Relaxed structures: monolayer Sb2Te3 on Ti(11-20)

The learned potential PET-MAD placed the sheet on the contact. DFT then relaxed the sheet and the contact's outer planes.

The sheet on a slab of the contact (Sb24Te36Ti112), relaxed in r2SCAN+rVV10:
172
Lattice="-2.1317 11.0764 0 -17.0532 0 0 0 0 33.0933" pbc="T T F"
Ti -14.211 0 7.033
Ti 0 0 7.033
Ti -6.661 1.385 7.033
Ti -3.819 1.385 7.033
Ti -13.323 2.769 7.033
Ti -10.481 2.769 7.033
Ti -17.142 4.154 7.033
Ti -2.931 4.154 7.033
Ti -9.592 5.538 7.033
Ti -6.75 5.538 7.033
Ti -16.254 6.923 7.033
Ti -13.412 6.923 7.033
Ti -5.862 8.307 7.033
Ti -3.02 8.307 7.033
Ti -12.524 9.692 7.033
Ti -9.681 9.692 7.033
Ti -11.857 0.692 8.384
Ti -9.015 0.692 8.384
Ti -15.677 2.077 8.384
Ti -1.466 2.077 8.384
Ti -8.127 3.461 8.384
Ti -5.285 3.461 8.384
Ti -14.788 4.846 8.384
Ti -11.946 4.846 8.384
Ti -4.396 6.23 8.384
Ti -1.554 6.23 8.384
Ti -11.058 7.615 8.384
Ti -8.216 7.615 8.384
Ti -17.719 9 8.384
Ti -14.877 9 8.384
Ti -7.328 10.384 8.384
Ti -4.485 10.384 8.384
Ti -14.211 0 9.825
Ti 0 0 9.825
Ti -6.661 1.385 9.825
Ti -3.819 1.385 9.825
Ti -13.323 2.769 9.825
Ti -10.481 2.769 9.825
Ti -17.142 4.154 9.825
Ti -2.931 4.154 9.825
Ti -9.592 5.538 9.825
Ti -6.75 5.538 9.825
Ti -16.254 6.923 9.825
Ti -13.412 6.923 9.825
Ti -5.862 8.307 9.825
Ti -3.02 8.307 9.825
Ti -12.524 9.692 9.825
Ti -9.681 9.692 9.825
Ti -11.857 0.692 11.268
Ti -9.015 0.692 11.268
Ti -15.677 2.077 11.268
Ti -1.466 2.077 11.268
Ti -8.127 3.461 11.268
Ti -5.285 3.461 11.268
Ti -14.788 4.846 11.268
Ti -11.946 4.846 11.268
Ti -4.396 6.23 11.268
Ti -1.554 6.23 11.268
Ti -11.058 7.615 11.268
Ti -8.216 7.615 11.268
Ti -17.719 9 11.268
Ti -14.877 9 11.268
Ti -7.328 10.384 11.268
Ti -4.485 10.384 11.268
Ti -14.211 0 12.728
Ti 0 0 12.728
Ti -6.661 1.385 12.728
Ti -3.819 1.385 12.728
Ti -13.323 2.769 12.728
Ti -10.481 2.769 12.728
Ti -17.142 4.154 12.728
Ti -2.931 4.154 12.728
Ti -9.592 5.538 12.728
Ti -6.75 5.538 12.728
Ti -16.254 6.923 12.728
Ti -13.412 6.923 12.728
Ti -5.862 8.307 12.728
Ti -3.02 8.307 12.728
Ti -12.524 9.692 12.728
Ti -9.681 9.692 12.728
Ti -1.456 2.057 14.05
Ti -8.12 3.45 14.01
Ti -8.963 0.675 14.107
Ti -5.27 3.411 14.086
Ti -11.948 4.809 14.143
Ti -8.144 7.613 14.139
Ti -11.878 0.834 14.21
Ti -15.573 2.023 14.187
Ti -14.876 4.911 14.208
Ti -1.544 6.111 14.195
Ti -4.495 6.302 14.225
Ti -11.098 7.707 14.151
Ti -17.78 9.014 14.214
Ti -14.786 8.975 14.221
Ti -4.444 10.265 14.175
Ti -7.314 10.469 14.178
Ti -0.143 0.219 15.573
Ti -6.83 1.696 15.633
Ti -9.746 5.865 15.575
Ti -9.423 9.47 15.645
Ti -3.515 1.283 15.742
Ti -17.066 3.666 15.738
Ti -13.534 3.049 15.83
Ti -3.314 4.233 15.799
Ti -6.815 4.932 15.809
Ti -13.17 6.616 15.834
Ti -16.445 7.177 15.756
Ti -6.072 8.615 15.843
Ti -12.582 10.148 15.754
Ti -9.837 2.634 15.863
Ti -15.996 10.872 15.859
Ti -2.861 7.877 15.998
Sb -11.568 4.507 17.007
Te -1.344 5.719 17.01
Te -4.206 10.159 17.039
Te -11.774 1.135 17.125
Te -15.065 5.097 17.09
Te -4.814 6.261 17.133
Te -8.008 7.223 17.09
Te -11.24 8.123 17.063
Te -14.557 8.722 17.106
Sb -17.828 9.324 17.059
Te -7.619 10.896 17.118
Te -15.587 1.717 17.163
Te -7.728 3.139 17.75
Te -2.799 2.596 18.094
Sb -2.346 8.413 19.18
Sb -12.488 5.498 19.484
Sb -10.54 10.306 19.566
Sb -16.901 7.216 19.98
Sb -4.758 3.26 20.127
Sb -10.031 4.289 20.18
Sb -17.476 4.394 20.347
Sb -13.142 10.354 20.321
Sb -7.957 6.317 20.548
Sb -4.689 10.667 20.669
Te -4.995 0.855 21.61
Te -2.882 4.829 21.685
Te -9.214 0.672 22.018
Te -5.01 8.262 22.082
Te -0.614 0.992 22.196
Te -9.363 8.095 22.197
Te -7.132 4.38 22.417
Te -15.519 4.548 22.388
Te -13.508 8.129 22.418
Te -17.709 8.312 22.431
Te -13.497 0.839 22.463
Te -11.477 4.536 22.595
Sb -2.696 2.138 24.026
Sb -7.167 9.432 24.012
Sb -15.566 9.505 24.141
Sb -17.639 5.76 24.207
Sb -11.42 1.942 24.264
Sb -9.308 5.679 24.257
Sb -11.514 9.412 24.254
Sb -2.926 9.531 24.282
Sb -15.535 1.973 24.372
Sb -5.011 5.848 24.396
Sb -13.556 5.892 24.575
Sb -7.126 2.067 24.691
Te -5.08 10.88 25.727
Te -0.867 3.253 25.9
Te -2.857 7.114 25.941
Te -7.009 7.269 25.885
Te -13.381 3.158 26.026
Te -4.973 3.444 26.009
Te -17.864 10.632 25.992
Te -13.41 10.605 26.043
Te -9.165 10.644 26.032
Te -9.185 3.36 26.135
Te -15.789 6.858 26.085
Te -11.362 6.891 26.128
